Relaxed surfaces of PtS2Li3OH (Immm)

Miller indices refer to the conventional cell with roughly a = 3.5 Å, b = 11.8 Å, c = 12.4 Å. A slab's termination, or an adsorbate's site, needn't be the most stable one. Unless it was free, the lattice is the bulk crystal's, which may come from another functional.

A (011) slab (4 H, 12 Li, 4 O, 4 Pt and 8 S atoms), relaxed in r2SCAN:
32
Lattice="3.5732 0 0 1.7866 8.6512 0 0 0 29.9416" pbc="T T F"
Li 1.787 3.187 7.41
H 1.787 0.897 7.569
S 3.573 4.622 7.655
O 1.787 1.535 8.291
Pt 1.787 5.483 8.924
Li 3.573 2.221 9.052
Li 1.787 0.218 9.688
S 3.573 6.455 10.094
S 3.573 0.919 11.222
Li 1.787 7.19 11.572
Pt 1.787 1.997 12.29
Li 3.573 5.34 12.356
O 1.787 6.027 13.07
S 3.573 3.034 13.399
H 1.787 6.707 13.752
Li 1.787 4.507 14.195
Li 3.573 2.508 15.746
H 3.573 0.307 16.189
S 1.787 3.981 16.543
O 3.573 0.987 16.872
Li 1.787 1.674 17.585
Pt 3.573 5.018 17.651
Li 1.787 8.476 18.37
S 1.787 6.096 18.72
S 1.787 0.56 19.848
Li 3.573 6.797 20.254
Li 1.787 4.794 20.89
Pt 3.573 1.532 21.018
O 3.573 5.48 21.651
S 1.787 2.393 22.286
H 3.573 6.118 22.372
Li 3.573 3.828 22.532
